Relaxed structures: bilayer NbSe2 (group 160)

The layers stand free in vacuum.

One layer alone (NbSe2), relaxed in r2SCAN+rVV10:
3
Lattice="3.465 0 0 -1.7325 3.0008 0 0 0 25.92" pbc="T T F"
Se 0 0 14.515
Nb 1.732 1 16.178
Se 0 0 17.842
